Relaxed surfaces of Bi12RhTa2ReO28 (P1)

Miller indices refer to the conventional cell with roughly a = 7.9 Å, b = 10.9 Å, c = 7.6 Å, alpha = 90.2°, beta = 90.3°, gamma = 90.2°. A slab's termination, or an adsorbate's site, needn't be the most stable one. Unless it was free, the lattice is the bulk crystal's, which may come from another functional.

A (011) slab (24 Bi, 56 O, 2 Re, 2 Rh and 4 Ta atoms), relaxed in r2SCAN with the first 36 atoms held:
88
Lattice="7.8483 0 0 0.1626 13.3468 0 0 0 27.109" pbc="T T F"
Bi 5.827 9.972 11.47
Bi 7.558 6.662 11.635
Bi 2.085 9.845 11.634
Bi 2.222 3.603 11.749
Ta 3.876 6.677 11.694
Bi 4.406 13.241 11.671
Re 0.238 13.291 11.725
Bi 5.854 3.495 11.758
O 1.498 0.954 12.017
O 6.643 1.214 12.054
O 3.839 11.252 12.139
O 0.21 4.7 12.275
O 2.443 7.473 12.691
O 3.838 4.899 12.764
O 5.313 7.404 12.781
O 0.162 12.642 13.41
O 1.531 10.119 13.723
O 6.561 10.33 13.699
O 2.382 3.106 14.188
O 5.325 3.065 14.229
O 7.775 6.728 14.339
O 3.931 0.012 14.482
Bi 1.875 1.072 14.783
Bi 5.932 1.12 14.835
Rh 3.85 4.355 14.767
Bi 0.26 4.58 14.815
Ta 7.899 10.98 14.838
Bi 5.88 7.728 14.873
Bi 1.851 7.751 14.868
Bi 3.709 11.237 14.913
O 2.231 5.575 15.25
O 5.3 5.749 15.444
O 1.775 11.904 15.613
O 0.048 1.996 15.774
O 3.818 8.659 15.874
O 6.84 12.103 15.948
O 7.155 2.245 7.277
O 1.866 1.13 8.061
O 2.485 7.637 8.154
O 5.471 7.607 8.203
O 7.885 11.166 8.247
O 4.03 4.61 8.262
Bi 2.018 5.579 8.47
Bi 5.969 5.636 8.523
Bi 3.687 2.39 8.625
Bi 0.438 8.888 8.596
Rh 3.951 8.797 8.693
Bi 6.09 12.13 8.726
Ta 0.235 2.088 8.763
Bi 1.95 12.24 8.76
O 2.346 9.999 9.093
O 1.782 3.31 9.259
O 5.394 10.234 9.257
O 0.19 6.563 9.515
O 7.735 0.38 9.715
O 3.941 13.052 9.66
O 6.958 3.145 9.904
O 2.67 5.576 10.54
O 3.958 8.184 10.505
O 5.607 5.72 10.725
O 7.869 9.242 10.693
O 4.074 2.55 10.753
O 1.235 11.893 10.966
O 6.367 12.144 11.052
O 7.916 9.472 15.935
O 2.57 0.983 16.721
O 3.799 3.967 16.727
O 5.372 1.324 16.924
O 0.058 4.646 16.952
O 4.228 11.528 17
O 1.019 7.438 17.179
O 6.22 7.706 17.341
Bi 5.539 5.352 17.602
Bi 2.063 5.183 17.739
Bi 7.751 2.244 17.913
Bi 4.371 8.697 17.897
Bi 6.089 12.317 17.909
Bi 2.32 12.551 17.93
Re 0.12 8.783 18.029
Ta 3.828 2.126 18.054
O 3.859 6.624 18.109
O 0.148 0.154 18.2
O 6.629 10.095 18.162
O 1.47 9.861 18.269
O 2.009 2.931 18.4
O 3.663 0.545 19.04
O 4.931 3.221 18.996
O 7.794 8.041 19.554

A (01-1) slab (24 Bi, 56 O, 2 Re, 2 Rh and 4 Ta atoms), relaxed in r2SCAN with the first 37 atoms held:
88
Lattice="7.8483 0 0 -0.0401 13.2894 0 0 0 27.1627" pbc="T T F"
O 0.149 2.084 11.235
O 3.777 2.612 11.214
O 5.239 5.421 11.325
O 3.677 8.56 11.303
O 2.17 5.179 11.423
O 6.677 12.431 11.797
O 1.612 12.049 11.87
Bi 2.161 1.217 12.088
Bi 5.793 1.188 12.193
Bi 0.199 4.433 12.211
Bi 5.664 7.495 12.28
Bi 3.547 11.164 12.26
Rh 3.788 4.311 12.406
Bi 1.922 7.607 12.455
Ta 7.736 11.005 12.476
O 4.038 0 12.71
O 7.694 6.623 12.706
O 6.398 9.714 12.7
O 1.368 9.664 12.907
O 2.321 3.342 13.384
O 5.264 3.366 13.436
O 3.76 5.84 13.726
O 7.761 11.619 14.319
O 6.581 0.692 14.438
O 1.437 0.568 14.671
O -0.013 4.456 14.967
O 2.28 7.795 15.045
O 3.656 11.191 15.011
O 5.151 7.856 15.14
Bi 7.396 6.527 15.448
Bi 1.814 3.21 15.499
Bi 5.87 3.276 15.471
Ta 3.714 6.586 15.455
Bi 1.689 9.936 15.523
Bi 5.717 9.934 15.546
Re -0.026 13.24 15.521
Bi 4.142 13.173 15.55
O 3.889 0.99 7.729
O 7.777 7.325 8.11
O 1.439 9.528 8.35
O 6.537 9.702 8.379
O 2.53 3.42 8.764
O 5.398 3.343 8.904
O 3.768 6.569 9.03
O 0.073 13.21 9.013
Ta 3.876 2.085 9.121
Re 0.053 8.76 9.076
Bi 7.451 2.104 9.197
Bi 1.88 5.385 9.226
Bi 5.793 5.444 9.271
Bi 4.216 8.646 9.291
Bi 1.894 12.086 9.393
Bi 6.208 11.983 9.558
O 5.634 0.99 9.933
O 2.623 0.713 10.037
O 7.722 4.603 10.067
O 6.118 7.956 10.191
O 3.963 11.279 10.202
O -0.016 10.566 10.41
O 0.936 7.974 10.484
O 5.473 5.392 16.125
O 2.48 5.131 16.196
O 3.98 2.55 16.442
O 7.624 9.064 16.386
O 6.083 12.366 16.451
O 7.751 1.408 16.648
O 0.911 12.196 16.725
O 0.056 6.542 17.535
O 3.686 6.816 17.494
O 5.043 9.888 17.555
O 3.413 13.124 17.577
O 2.093 9.661 17.7
O 1.686 2.784 17.998
Rh 3.7 8.529 18.385
Bi 3.654 2.213 18.513
Bi 2.012 5.536 18.454
Bi 0.196 8.668 18.509
Bi 5.658 5.682 18.588
Bi 5.718 11.915 18.6
O 6.265 0.748 18.722
Ta 0.012 1.805 18.662
Bi 1.795 11.993 18.768
O 3.924 4.398 18.895
O 7.646 11.123 18.954
O 5.307 7.663 19.183
O 2.156 7.6 19.269
O 7.19 3.312 19.357
O 1.172 0.619 19.591

A (001) slab (24 Bi, 56 O, 2 Re, 2 Rh and 4 Ta atoms), relaxed in r2SCAN with the first 35 atoms held:
88
Lattice="7.8483 0 0 0.0613 10.9005 0 0 0 29.0675" pbc="T T F"
O 3.76 0.316 11.65
Bi 1.922 2.493 11.627
Bi 5.932 8.115 11.6
O 3.931 7.005 11.947
O 7.896 9.371 11.868
O 6.398 4.075 13.041
O 1.368 3.915 13.182
O 2.572 9.233 13.233
O 5.501 9.512 13.272
Bi 3.547 5.514 13.516
Ta 3.775 10.832 13.492
Bi 7.457 10.787 13.453
Ta 7.736 5.26 13.601
O 1.612 6.462 13.707
O 2.28 1.156 13.853
O 6.677 6.816 13.867
O 5.151 1.151 13.966
O 3.997 6.992 15.107
O 0.109 9.545 15.102
Bi 2.121 8.345 15.3
Bi 5.753 8.262 15.369
O 3.737 9.989 15.388
Bi 1.689 2.631 15.477
Bi 5.717 2.616 15.495
O 7.761 4.7 15.461
O 7.612 1.49 15.631
O 3.656 3.952 15.781
O 6.541 6.563 16.919
O 2.069 1.067 17.037
O 1.397 6.328 17.038
O 5.138 1.322 17.097
Bi 0.097 0.003 17.252
Rh 3.748 10.692 17.342
Bi 4.142 5.262 17.362
Re 7.822 5.334 17.377
O 3.895 10.072 7.758
O 7.792 4.65 7.909
Bi 2.235 8.544 7.855
Bi 5.605 8.616 7.899
Bi 5.783 2.686 8.025
Bi 1.747 2.781 8.027
O 7.682 1.661 8.14
O 3.976 7.27 8.215
O 0.076 9.377 8.172
O 3.734 3.768 8.412
O 1.429 6.498 9.245
O 2.182 1.098 9.319
O 6.574 6.613 9.263
O 5.314 1.247 9.466
Re 0.049 5.426 9.529
Bi 0.078 0.049 9.61
Rh 3.859 10.764 9.669
O 6.172 3.984 9.819
Bi 4.198 5.314 9.76
O 1.198 3.8 9.877
O 2.406 9.344 9.875
O 5.403 9.425 9.906
O 7.854 5.65 11.372
O 3.696 4.079 11.451
O 7.679 1.768 11.585
Bi 5.674 2.558 11.563
Bi 1.854 8.015 11.617
O 6.058 4.173 17.625
O 2.236 9.389 17.55
O 0.762 3.757 17.69
O 5.226 9.292 17.662
O 3.669 0.605 19.149
Bi 5.66 2.391 19.204
O 7.724 5.89 19.153
O 7.4 1.024 19.297
O 3.467 4.152 19.286
Bi 1.852 8.067 19.329
Bi 5.832 8.094 19.28
O 3.917 6.914 19.566
O 7.823 9.251 19.663
Bi 1.668 2.532 19.854
O 7.422 3.465 20.268
O 2.74 9.327 20.737
Ta 3.71 0.006 20.863
O 5.415 9.53 20.852
Ta 0.167 5.166 20.992
Bi 3.518 5.418 21.09
O 1.63 6.491 21.148
Bi 7.225 10.715 21.127
O 5.317 1.115 21.265
O 2.334 1.133 21.47
O 1.747 3.995 21.475
O 6.668 5.7 21.997
